Relaxed structures from a DFT study of these cases:
- HfCl4 adsorbed on a full inhibitor layer of hexafluoroacetylacetone (enol) (bound by Hhfac → C5HO2F6* + ½ H2; 2.5 per nm²) on bare Ru(0001)
- the reaction HfCl4 → HfCl3* + Cl* at a full inhibitor layer of hexafluoroacetylacetone (enol) (bound by Hhfac → C5HO2F6* + ½ H2; 2.5 per nm²) on bare Ru(0001)
- the reaction [C5HF6O2]* + HfCl4 → Cl* + [C5HF6O2]HfCl3* at a full inhibitor layer of hexafluoroacetylacetone (enol) (bound by Hhfac → C5HO2F6* + ½ H2; 2.5 per nm²) on bare Ru(0001)
- HfCl4 adsorbed on a full inhibitor layer of hexafluoroacetylacetone (enol) (bound by Hhfac → C5HO2F6* + ½ H2; 2.5 per nm²), less one molecule per cell, on bare Ru(0001)
- the reaction HfCl4 → HfCl3* + Cl* at a full inhibitor layer of hexafluoroacetylacetone (enol) (bound by Hhfac → C5HO2F6* + ½ H2; 2.5 per nm²), less one molecule per cell, on bare Ru(0001)

They can include metastable forms and reference structures, such as a clean host or a free molecule. Learned potentials proposed many of the starting structures, and made any amorphous part.

A slab (C20Cl4F24H4HfO8Ru100), relaxed in r2SCAN+rVV10 with the first 50 atoms held:
161
Lattice="13.485 0 0 -6.7425 11.6784 0 0 0 27.5" pbc="T T F"
Ru 0 1.557 6
Ru 2.697 1.557 6
Ru 5.394 1.557 6
Ru 8.091 1.557 6
Ru 10.788 1.557 6
Ru -1.349 3.893 6
Ru 1.348 3.893 6
Ru 4.045 3.893 6
Ru 6.742 3.893 6
Ru 9.439 3.893 6
Ru -2.697 6.229 6
Ru 0 6.229 6
Ru 2.697 6.229 6
Ru 5.394 6.229 6
Ru 8.091 6.229 6
Ru -4.046 8.564 6
Ru -1.349 8.564 6
Ru 1.348 8.564 6
Ru 4.045 8.564 6
Ru 6.742 8.564 6
Ru -5.394 10.9 6
Ru -2.697 10.9 6
Ru 0 10.9 6
Ru 2.697 10.9 6
Ru 5.394 10.9 6
Ru 1.348 0.779 8.126
Ru 4.045 0.779 8.126
Ru 6.742 0.779 8.126
Ru 9.439 0.779 8.126
Ru 12.136 0.779 8.126
Ru 0 3.114 8.126
Ru 2.697 3.114 8.126
Ru 5.394 3.114 8.126
Ru 8.091 3.114 8.126
Ru 10.788 3.114 8.126
Ru -1.349 5.45 8.126
Ru 1.348 5.45 8.126
Ru 4.045 5.45 8.126
Ru 6.742 5.45 8.126
Ru 9.439 5.45 8.126
Ru -2.697 7.786 8.126
Ru 0 7.786 8.126
Ru 2.697 7.786 8.126
Ru 5.394 7.786 8.126
Ru 8.091 7.786 8.126
Ru -4.046 10.121 8.126
Ru -1.349 10.121 8.126
Ru 1.348 10.121 8.126
Ru 4.045 10.121 8.126
Ru 6.742 10.121 8.126
Ru 8.088 1.55 10.227
Ru -0.011 1.556 10.241
Ru 1.356 3.864 10.234
Ru 6.732 3.87 10.233
Ru -0.019 6.246 10.225
Ru 2.714 6.241 10.22
Ru 5.401 6.233 10.221
Ru 8.1 6.241 10.234
Ru 1.337 8.558 10.242
Ru -5.399 10.891 10.244
Ru 5.376 1.54 10.292
Ru 2.713 1.566 10.267
Ru 10.786 1.554 10.266
Ru -1.346 3.89 10.254
Ru 4.044 3.9 10.265
Ru 9.438 3.902 10.26
Ru -2.695 6.236 10.257
Ru -4.052 8.548 10.251
Ru -1.339 8.561 10.272
Ru 4.057 8.581 10.252
Ru 6.76 8.587 10.289
Ru -2.705 10.904 10.253
Ru -0.021 10.905 10.268
Ru 2.693 10.902 10.258
Ru 5.403 10.905 10.263
Ru 1.37 5.447 12.211
Ru 6.747 5.42 12.239
Ru 1.383 0.813 12.308
Ru 6.758 0.793 12.308
Ru 9.4 0.782 12.272
Ru 12.148 0.792 12.303
Ru 2.711 3.149 12.315
Ru 5.361 3.111 12.297
Ru 8.067 3.093 12.27
Ru 10.773 3.104 12.312
Ru 0.011 3.171 12.332
Ru -1.317 5.407 12.295
Ru 9.433 5.447 12.294
Ru 4.092 5.51 12.323
Ru -2.676 7.786 12.299
Ru 2.681 7.806 12.275
Ru 5.372 7.775 12.291
Ru -4.022 10.135 12.275
Ru -1.344 10.114 12.286
Ru 1.323 10.129 12.278
Ru 4.04 10.129 12.288
Ru 4.007 0.698 12.376
Ru 8.097 7.722 12.449
Ru 6.722 10.153 12.448
Ru 0.009 7.782 12.468
O 8.089 1.535 14.005
O -0.325 4.536 14.006
O 5.006 6.574 14.004
O -3.712 11.139 14.04
C 0.748 5.419 14.219
C 6.265 5.976 14.212
O 2.409 7.925 14.247
C 1.794 0.09 14.299
O 12.322 0.705 14.304
O 9.28 5.56 14.296
O 10.626 3.051 14.359
C 8.705 6.725 14.541
C 0.252 6.798 14.465
C 7.321 7 14.485
C 1.092 7.945 14.451
C -6.066 10.785 14.452
C 6.056 11.166 14.501
F 1.22 10.288 14.706
F 3.847 10.334 14.677
F 2.359 3.747 14.752
F -2.681 7.801 14.768
F 5.313 3.872 14.862
H -0.684 6.875 15.011
H 6.992 7.877 15.027
H 7.662 9.875 14.984
F 6.016 0.562 15.257
C 8.155 1.604 15.302
C 1.703 4.85 15.251
C 6.114 4.904 15.269
C 0.717 9.137 15.301
C 5.066 10.364 15.326
C -3.874 7.566 15.423
C 10.275 2.878 15.54
F -0.59 9.331 15.463
C 2.008 0.891 15.576
F 3.173 1.556 15.56
F 7.282 4.374 15.629
F 2.648 5.705 15.625
F 5.398 9.101 15.565
F 1.015 1.742 15.828
F -4.347 8.755 15.78
C 9.163 2.163 16.038
C 6.945 1.062 16.081
F -1.895 4.741 16.214
F 1.066 4.437 16.35
F 5.526 5.384 16.39
F -3.558 6.902 16.532
F 1.287 9.072 16.501
F 4.838 10.964 16.493
F 2.075 0.041 16.633
C 11.191 3.53 16.6
F 6.368 2.028 16.806
F -1.216 2.764 16.792
F 7.319 0.097 16.933
H 9.041 2.143 17.112
F 10.568 3.666 17.783
Cl 6.928 7.892 18.067
Cl 7.362 4.235 19
Cl 3.853 5.795 19.008
Hf 6.106 6.14 19.332
Cl 6.377 6.741 21.531

A slab (C20Cl4F24H4HfO8Ru100), relaxed in r2SCAN+rVV10 with the first 50 atoms held:
161
Lattice="13.485 0 0 -6.7425 11.6784 0 0 0 27.5" pbc="T T F"
Ru 0 1.557 6
Ru 2.697 1.557 6
Ru 5.394 1.557 6
Ru 8.091 1.557 6
Ru 10.788 1.557 6
Ru -1.349 3.893 6
Ru 1.348 3.893 6
Ru 4.045 3.893 6
Ru 6.742 3.893 6
Ru 9.439 3.893 6
Ru -2.697 6.229 6
Ru 0 6.229 6
Ru 2.697 6.229 6
Ru 5.394 6.229 6
Ru 8.091 6.229 6
Ru -4.046 8.564 6
Ru -1.349 8.564 6
Ru 1.348 8.564 6
Ru 4.045 8.564 6
Ru 6.742 8.564 6
Ru -5.394 10.9 6
Ru -2.697 10.9 6
Ru 0 10.9 6
Ru 2.697 10.9 6
Ru 5.394 10.9 6
Ru 1.348 0.779 8.126
Ru 4.045 0.779 8.126
Ru 6.742 0.779 8.126
Ru 9.439 0.779 8.126
Ru 12.136 0.779 8.126
Ru 0 3.114 8.126
Ru 2.697 3.114 8.126
Ru 5.394 3.114 8.126
Ru 8.091 3.114 8.126
Ru 10.788 3.114 8.126
Ru -1.349 5.45 8.126
Ru 1.348 5.45 8.126
Ru 4.045 5.45 8.126
Ru 6.742 5.45 8.126
Ru 9.439 5.45 8.126
Ru -2.697 7.786 8.126
Ru 0 7.786 8.126
Ru 2.697 7.786 8.126
Ru 5.394 7.786 8.126
Ru 8.091 7.786 8.126
Ru -4.046 10.121 8.126
Ru -1.349 10.121 8.126
Ru 1.348 10.121 8.126
Ru 4.045 10.121 8.126
Ru 6.742 10.121 8.126
Ru 8.079 1.544 10.249
Ru -0.016 1.561 10.23
Ru 2.717 1.573 10.242
Ru 10.783 1.554 10.239
Ru 1.352 3.875 10.225
Ru 6.731 3.873 10.236
Ru 9.437 3.906 10.239
Ru 0 6.227 10.236
Ru 5.396 6.235 10.226
Ru 8.099 6.241 10.237
Ru 1.33 8.56 10.227
Ru -5.397 10.875 10.238
Ru 5.386 1.544 10.287
Ru -1.349 3.898 10.262
Ru 4.038 3.905 10.266
Ru -2.687 6.235 10.263
Ru 2.695 6.222 10.273
Ru -4.059 8.555 10.257
Ru -1.354 8.572 10.266
Ru 4.052 8.567 10.262
Ru 6.75 8.588 10.298
Ru -2.706 10.908 10.255
Ru 0.001 10.912 10.278
Ru 2.684 10.9 10.267
Ru 5.404 10.904 10.264
Ru 1.374 0.811 12.25
Ru 6.744 5.423 12.24
Ru 3.985 0.727 12.348
Ru 9.432 0.796 12.271
Ru 12.153 0.809 12.282
Ru 0.019 3.105 12.289
Ru 2.723 3.145 12.291
Ru 5.366 3.114 12.298
Ru 8.11 3.111 12.262
Ru 10.761 3.097 12.274
Ru -1.329 5.424 12.302
Ru 9.45 5.449 12.292
Ru 4.09 5.504 12.338
Ru -2.707 7.795 12.293
Ru 2.651 7.826 12.293
Ru 5.365 7.776 12.304
Ru -4.021 10.148 12.297
Ru -1.347 10.128 12.289
Ru 1.39 10.073 12.312
Ru 4.054 10.12 12.288
Ru 6.757 0.8 12.351
Ru 1.381 5.46 12.36
Ru -0.068 7.807 12.393
Ru 8.084 7.721 12.456
Ru 6.727 10.17 12.468
O 9.49 2.357 13.978
O 0.057 4.811 13.967
O 4.996 6.561 14.018
O -3.731 11.279 14.048
O 1.929 8.784 14.081
C 1.763 0.224 14.247
C 6.257 5.959 14.218
O 12.272 0.744 14.287
O 9.289 5.548 14.298
C 0.885 5.847 14.338
O 6.789 1.172 14.415
C 0.136 7.106 14.446
C 0.658 8.423 14.377
C 8.7 6.706 14.547
C 7.314 6.977 14.496
C -6.059 10.902 14.484
C 6.05 11.225 14.513
F -2.733 7.887 14.743
F -1.134 10.049 14.664
F 3.864 10.364 14.719
F 5.351 3.819 14.813
H -0.799 7.006 14.989
H 6.989 7.857 15.035
H -5.771 10.009 15.023
F 3.047 2.011 15.104
F -1.953 3.455 15.175
C 1.94 1.27 15.335
C 9.453 2.308 15.273
F 2.627 4.502 15.267
C 6.104 4.874 15.261
C -0.049 9.446 15.275
C 5.088 10.399 15.343
F 0.903 2.11 15.437
C -3.893 7.562 15.426
C 1.805 5.53 15.503
C 7.184 1.356 15.585
F 5.447 9.134 15.555
F 0.789 10.418 15.625
F 7.274 4.376 15.655
F 2.554 6.597 15.809
F -4.415 8.714 15.837
C 8.44 1.798 16.043
C 10.625 2.958 16.02
F 5.106 0.408 16.262
F 5.463 5.319 16.364
F -0.537 8.905 16.389
F 2.107 0.692 16.54
F -3.496 6.882 16.499
F 4.879 10.969 16.529
F 1.076 5.217 16.592
C 6.127 1.137 16.695
F 11.232 2.076 16.822
F 10.183 3.965 16.789
H 8.568 1.864 17.116
F 5.646 2.319 17.118
F 6.668 0.52 17.758
Cl 6.803 7.778 18.092
Cl 7.557 4.181 18.991
Cl 3.929 5.421 19.077
Hf 6.147 5.965 19.368
Cl 6.408 6.574 21.565

A slab (C20F24H4O8Ru100), relaxed in r2SCAN+rVV10 with the first 50 atoms held:
156
Lattice="13.485 0 0 -6.7425 11.6784 0 0 0 25" pbc="T T F"
Ru 0 1.557 6
Ru 2.697 1.557 6
Ru 5.394 1.557 6
Ru 8.091 1.557 6
Ru 10.788 1.557 6
Ru -1.349 3.893 6
Ru 1.348 3.893 6
Ru 4.045 3.893 6
Ru 6.742 3.893 6
Ru 9.439 3.893 6
Ru -2.697 6.229 6
Ru 0 6.229 6
Ru 2.697 6.229 6
Ru 5.394 6.229 6
Ru 8.091 6.229 6
Ru -4.046 8.564 6
Ru -1.349 8.564 6
Ru 1.348 8.564 6
Ru 4.045 8.564 6
Ru 6.742 8.564 6
Ru -5.394 10.9 6
Ru -2.697 10.9 6
Ru 0 10.9 6
Ru 2.697 10.9 6
Ru 5.394 10.9 6
Ru 1.348 0.779 8.126
Ru 4.045 0.779 8.126
Ru 6.742 0.779 8.126
Ru 9.439 0.779 8.126
Ru 12.136 0.779 8.126
Ru 0 3.114 8.126
Ru 2.697 3.114 8.126
Ru 5.394 3.114 8.126
Ru 8.091 3.114 8.126
Ru 10.788 3.114 8.126
Ru -1.349 5.45 8.126
Ru 1.348 5.45 8.126
Ru 4.045 5.45 8.126
Ru 6.742 5.45 8.126
Ru 9.439 5.45 8.126
Ru -2.697 7.786 8.126
Ru 0 7.786 8.126
Ru 2.697 7.786 8.126
Ru 5.394 7.786 8.126
Ru 8.091 7.786 8.126
Ru -4.046 10.121 8.126
Ru -1.349 10.121 8.126
Ru 1.348 10.121 8.126
Ru 4.045 10.121 8.126
Ru 6.742 10.121 8.126
Ru 8.089 1.55 10.227
Ru -0.011 1.556 10.241
Ru 1.355 3.865 10.233
Ru 6.732 3.869 10.233
Ru -0.019 6.245 10.225
Ru 2.713 6.24 10.221
Ru 5.4 6.233 10.221
Ru 8.098 6.241 10.234
Ru -4.053 8.547 10.25
Ru 1.337 8.559 10.243
Ru -5.4 10.892 10.245
Ru 5.377 1.541 10.293
Ru 2.713 1.566 10.267
Ru 10.786 1.554 10.267
Ru -1.347 3.89 10.254
Ru 4.044 3.9 10.266
Ru 9.438 3.902 10.261
Ru -2.696 6.236 10.257
Ru -1.339 8.561 10.271
Ru 4.056 8.581 10.252
Ru 6.76 8.587 10.29
Ru -2.704 10.906 10.253
Ru -0.021 10.905 10.269
Ru 2.694 10.902 10.259
Ru 5.403 10.906 10.264
Ru 1.368 5.447 12.211
Ru 6.746 5.419 12.238
Ru 1.383 0.816 12.307
Ru 6.759 0.793 12.308
Ru 9.4 0.782 12.273
Ru 12.149 0.791 12.304
Ru 2.709 3.149 12.313
Ru 5.361 3.113 12.301
Ru 8.067 3.093 12.271
Ru 10.773 3.104 12.312
Ru 0.01 3.171 12.331
Ru -1.318 5.407 12.294
Ru 9.434 5.448 12.294
Ru 4.091 5.511 12.323
Ru -2.678 7.787 12.297
Ru 2.679 7.805 12.275
Ru 5.372 7.774 12.291
Ru -4.022 10.132 12.274
Ru -1.343 10.114 12.285
Ru 1.324 10.129 12.279
Ru 4.044 10.126 12.29
Ru 4.007 0.697 12.373
Ru 8.096 7.722 12.447
Ru 0.007 7.783 12.465
Ru 6.723 10.154 12.45
O 8.09 1.535 14.005
O -0.328 4.538 14.005
O 5.007 6.571 14.003
O -3.704 11.139 14.039
C 0.742 5.424 14.219
C 6.264 5.967 14.211
O 2.402 7.923 14.245
C 1.804 0.095 14.294
O 12.32 0.696 14.305
O 9.289 5.563 14.297
O 10.642 3.055 14.361
C 1.085 7.948 14.448
C 8.704 6.721 14.547
C 0.243 6.803 14.463
C 7.319 6.99 14.488
C -6.055 10.79 14.452
C 6.066 11.165 14.513
F 1.228 10.291 14.702
F 3.881 10.262 14.694
F 2.361 3.761 14.757
F 5.325 3.847 14.838
F -2.707 7.852 14.78
H -0.696 6.881 15.005
H 6.986 7.87 15.023
H 7.679 9.879 14.977
F 6.011 0.593 15.273
C 8.165 1.601 15.301
C 1.695 4.859 15.254
C 6.108 4.893 15.271
C 0.715 9.144 15.295
C -3.885 7.566 15.436
C 5.088 10.366 15.355
F 3.183 1.567 15.545
C 10.293 2.865 15.54
F -0.591 9.347 15.452
C 2.019 0.901 15.567
F 7.284 4.365 15.626
F 2.632 5.718 15.635
F 5.463 9.128 15.664
F 1.024 1.751 15.816
F -4.391 8.731 15.833
C 9.183 2.147 16.034
C 6.956 1.071 16.09
F -1.874 4.717 16.235
F 1.054 4.439 16.35
F 5.519 5.356 16.377
F -3.541 6.884 16.527
F 1.28 9.075 16.497
F 4.821 11.011 16.491
F 2.089 0.057 16.628
C 11.213 3.502 16.606
F 6.406 2.039 16.833
F -1.196 2.732 16.787
F 7.326 0.092 16.928
H 9.067 2.118 17.108
F 10.592 3.622 17.792

A slab (C20Cl4F24H4HfO8Ru100), relaxed in r2SCAN+rVV10 with the first 50 atoms held:
161
Lattice="13.485 0 0 -6.7425 11.6784 0 0 0 27.5" pbc="T T F"
Ru 0 1.557 6
Ru 2.697 1.557 6
Ru 5.394 1.557 6
Ru 8.091 1.557 6
Ru 10.788 1.557 6
Ru -1.349 3.893 6
Ru 1.348 3.893 6
Ru 4.045 3.893 6
Ru 6.742 3.893 6
Ru 9.439 3.893 6
Ru -2.697 6.229 6
Ru 0 6.229 6
Ru 2.697 6.229 6
Ru 5.394 6.229 6
Ru 8.091 6.229 6
Ru -4.046 8.564 6
Ru -1.349 8.564 6
Ru 1.348 8.564 6
Ru 4.045 8.564 6
Ru 6.742 8.564 6
Ru -5.394 10.9 6
Ru -2.697 10.9 6
Ru 0 10.9 6
Ru 2.697 10.9 6
Ru 5.394 10.9 6
Ru 1.348 0.779 8.126
Ru 4.045 0.779 8.126
Ru 6.742 0.779 8.126
Ru 9.439 0.779 8.126
Ru 12.136 0.779 8.126
Ru 0 3.114 8.126
Ru 2.697 3.114 8.126
Ru 5.394 3.114 8.126
Ru 8.091 3.114 8.126
Ru 10.788 3.114 8.126
Ru -1.349 5.45 8.126
Ru 1.348 5.45 8.126
Ru 4.045 5.45 8.126
Ru 6.742 5.45 8.126
Ru 9.439 5.45 8.126
Ru -2.697 7.786 8.126
Ru 0 7.786 8.126
Ru 2.697 7.786 8.126
Ru 5.394 7.786 8.126
Ru 8.091 7.786 8.126
Ru -4.046 10.121 8.126
Ru -1.349 10.121 8.126
Ru 1.348 10.121 8.126
Ru 4.045 10.121 8.126
Ru 6.742 10.121 8.126
Ru 1.36 3.89 10.25
Ru 6.746 3.857 10.214
Ru 9.441 3.886 10.248
Ru -2.696 6.229 10.247
Ru 0.01 6.228 10.246
Ru 5.396 6.232 10.211
Ru 8.107 6.243 10.228
Ru -1.354 8.564 10.242
Ru 1.351 8.556 10.24
Ru -5.392 10.899 10.248
Ru -2.712 10.908 10.248
Ru -0.002 10.908 10.239
Ru 5.372 1.541 10.278
Ru 8.095 1.543 10.267
Ru -0.002 1.555 10.252
Ru 2.691 1.567 10.264
Ru 10.775 1.555 10.271
Ru -1.335 3.882 10.259
Ru 4.043 3.909 10.267
Ru 2.707 6.218 10.272
Ru -4.051 8.572 10.261
Ru 4.051 8.573 10.262
Ru 6.755 8.574 10.274
Ru 2.698 10.909 10.268
Ru 5.394 10.897 10.251
Ru 6.77 5.411 12.219
Ru 1.366 0.8 12.349
Ru 4.001 0.757 12.315
Ru 6.708 0.796 12.308
Ru 12.145 0.764 12.289
Ru 2.73 3.129 12.294
Ru 5.393 3.116 12.285
Ru 8.093 3.12 12.267
Ru 10.796 3.1 12.323
Ru 0.032 3.167 12.323
Ru 9.448 5.439 12.272
Ru -1.348 5.454 12.267
Ru 4.137 5.498 12.327
Ru -2.694 7.794 12.284
Ru -0.03 7.796 12.266
Ru 2.702 7.779 12.314
Ru 5.392 7.757 12.29
Ru -4.047 10.107 12.291
Ru -1.354 10.106 12.264
Ru 1.319 10.113 12.271
Ru 4.038 10.101 12.291
Ru 9.436 0.78 12.364
Ru 1.375 5.494 12.436
Ru 8.112 7.714 12.448
Ru 6.731 10.12 12.422
O 5.123 6.552 14.028
O 12.258 0.452 14.25
C 6.396 5.964 14.204
Cl -0.081 9.401 14.187
O 10.951 3.34 14.329
O 0.149 3.782 14.286
O 9.398 5.565 14.274
C 1.131 4.679 14.388
C 0.822 6.117 14.428
O 2.588 7.73 14.432
C -6.008 10.679 14.351
C 6.053 10.902 14.365
C 1.597 0.223 14.464
O 9.307 0.651 14.451
C 8.829 6.734 14.506
C 7.44 6.998 14.471
O -3.734 11.61 14.563
Cl 6.421 1.073 14.701
F 2.857 3.07 14.695
H -0.217 6.299 14.707
F 3.914 9.98 14.69
F 5.415 3.891 14.829
F -2.51 7.686 14.841
H 7.793 9.808 14.903
C 1.732 7.091 15.045
H 7.121 7.858 15.039
C 6.291 4.865 15.243
C 2.256 4.2 15.273
C 5.151 10.107 15.281
F 3.226 5.092 15.442
C -3.759 7.576 15.397
C 10.79 3.122 15.549
F 7.448 4.243 15.487
C 9.479 0.996 15.647
F -4.185 8.824 15.617
F 5.549 8.881 15.605
C 1.21 0.791 15.845
Hf 4.393 0.566 15.878
F 0.339 1.749 15.908
F -1.67 5.262 15.884
C 10.139 2.084 16.201
F 1.598 10.648 16.212
F 5.822 5.319 16.413
F 4.945 10.767 16.421
F 2.397 1.302 16.493
F 1.838 3.812 16.465
C -2.082 4.16 16.516
F -3.604 7.002 16.586
C 1.592 7.399 16.556
C 8.799 0.108 16.727
F -5.896 11.516 16.719
F 0.442 8.056 16.779
F 2.604 8.136 16.991
Cl -1.891 10.348 17.078
F -1.028 3.647 17.17
F 7.757 0.766 17.28
H 10.128 2.139 17.281
F 1.543 6.27 17.271
F 10.505 4.528 17.443
Cl 4.826 2.225 17.463
F 2.882 11.489 17.738

A slab (C20Cl4F24H4HfO8Ru100), relaxed in r2SCAN+rVV10 with the first 50 atoms held:
161
Lattice="13.485 0 0 -6.7425 11.6784 0 0 0 27.5" pbc="T T F"
Ru 0 1.557 6
Ru 2.697 1.557 6
Ru 5.394 1.557 6
Ru 8.091 1.557 6
Ru 10.788 1.557 6
Ru -1.349 3.893 6
Ru 1.348 3.893 6
Ru 4.045 3.893 6
Ru 6.742 3.893 6
Ru 9.439 3.893 6
Ru -2.697 6.229 6
Ru 0 6.229 6
Ru 2.697 6.229 6
Ru 5.394 6.229 6
Ru 8.091 6.229 6
Ru -4.046 8.564 6
Ru -1.349 8.564 6
Ru 1.348 8.564 6
Ru 4.045 8.564 6
Ru 6.742 8.564 6
Ru -5.394 10.9 6
Ru -2.697 10.9 6
Ru 0 10.9 6
Ru 2.697 10.9 6
Ru 5.394 10.9 6
Ru 1.348 0.779 8.126
Ru 4.045 0.779 8.126
Ru 6.742 0.779 8.126
Ru 9.439 0.779 8.126
Ru 12.136 0.779 8.126
Ru 0 3.114 8.126
Ru 2.697 3.114 8.126
Ru 5.394 3.114 8.126
Ru 8.091 3.114 8.126
Ru 10.788 3.114 8.126
Ru -1.349 5.45 8.126
Ru 1.348 5.45 8.126
Ru 4.045 5.45 8.126
Ru 6.742 5.45 8.126
Ru 9.439 5.45 8.126
Ru -2.697 7.786 8.126
Ru 0 7.786 8.126
Ru 2.697 7.786 8.126
Ru 5.394 7.786 8.126
Ru 8.091 7.786 8.126
Ru -4.046 10.121 8.126
Ru -1.349 10.121 8.126
Ru 1.348 10.121 8.126
Ru 4.045 10.121 8.126
Ru 6.742 10.121 8.126
Ru 1.359 3.89 10.248
Ru 6.746 3.857 10.215
Ru 9.441 3.887 10.248
Ru -2.695 6.229 10.249
Ru 0.01 6.227 10.248
Ru 5.396 6.232 10.211
Ru 8.107 6.243 10.228
Ru -1.354 8.564 10.243
Ru 1.351 8.556 10.24
Ru -5.393 10.899 10.248
Ru -2.712 10.909 10.248
Ru -0.002 10.907 10.239
Ru 5.372 1.541 10.279
Ru 8.095 1.544 10.266
Ru -0.002 1.554 10.252
Ru 2.692 1.566 10.264
Ru 10.775 1.554 10.271
Ru -1.335 3.882 10.259
Ru 4.044 3.909 10.267
Ru 2.707 6.218 10.271
Ru -4.05 8.571 10.261
Ru 4.051 8.574 10.262
Ru 6.755 8.574 10.274
Ru 2.698 10.91 10.268
Ru 5.394 10.898 10.252
Ru 6.77 5.411 12.22
Ru 4 0.756 12.315
Ru 6.708 0.797 12.308
Ru 12.145 0.765 12.289
Ru 2.731 3.129 12.292
Ru 5.392 3.115 12.285
Ru 8.092 3.12 12.267
Ru 10.795 3.099 12.321
Ru 0.033 3.166 12.323
Ru 9.448 5.439 12.273
Ru -1.348 5.453 12.268
Ru 4.137 5.499 12.327
Ru -2.694 7.793 12.284
Ru -0.029 7.796 12.267
Ru 2.704 7.779 12.313
Ru 5.392 7.757 12.289
Ru -4.047 10.106 12.289
Ru -1.354 10.106 12.264
Ru 1.318 10.113 12.27
Ru 4.038 10.102 12.291
Ru 1.366 0.8 12.351
Ru 9.435 0.78 12.364
Ru 1.376 5.494 12.435
Ru 8.111 7.714 12.446
Ru 6.732 10.121 12.423
O 5.123 6.551 14.029
C 6.396 5.964 14.205
Cl -0.082 9.405 14.187
O 12.261 0.457 14.252
O 10.95 3.342 14.327
O 0.144 3.791 14.283
O 9.399 5.566 14.276
C 1.128 4.684 14.388
C 0.823 6.123 14.426
O 2.589 7.734 14.433
C -6.006 10.683 14.353
C 6.055 10.908 14.367
C 1.6 0.228 14.468
O 9.299 0.656 14.452
C 8.828 6.733 14.511
C 7.441 6.998 14.472
O -3.731 11.621 14.573
Cl 6.399 1.063 14.704
F 2.853 3.073 14.698
H -0.217 6.308 14.701
F 3.913 9.987 14.679
F 5.414 3.892 14.831
F -2.512 7.692 14.837
H 7.795 9.812 14.904
C 1.733 7.095 15.044
H 7.122 7.86 15.037
C 6.291 4.865 15.244
C 2.253 4.204 15.273
C 5.149 10.11 15.276
F 3.223 5.096 15.443
C -3.758 7.579 15.398
C 10.79 3.125 15.548
F 7.448 4.241 15.486
C 9.476 1.001 15.647
F -4.187 8.826 15.618
F 5.543 8.883 15.597
C 1.204 0.798 15.847
Hf 4.385 0.567 15.906
F 0.338 1.759 15.904
F -1.67 5.266 15.881
C 10.138 2.088 16.2
F 1.603 10.649 16.219
F 5.823 5.319 16.413
F 4.936 10.765 16.418
F 2.389 1.306 16.504
F 1.833 3.818 16.465
C -2.083 4.165 16.513
F -3.598 7.007 16.587
C 1.59 7.401 16.556
C 8.797 0.114 16.729
F -5.91 11.525 16.72
F 0.447 8.07 16.777
F 2.609 8.127 16.995
Cl -1.9 10.346 17.102
F -1.029 3.652 17.168
F 7.751 0.768 17.278
H 10.129 2.144 17.28
F 1.527 6.272 17.268
F 10.505 4.532 17.441
Cl 4.821 2.234 17.482
F 2.88 11.503 17.743
